Relaxed crystal structures

Rb2S (Fm-3m), relaxed in HSEsol:
{"group": "Fm-3m", "cell": {"a": 7.665}, "sites": [["Rb", "8c", 0.25, 0.25, 0.25], ["S", "4a", 0, 0, 0]]}
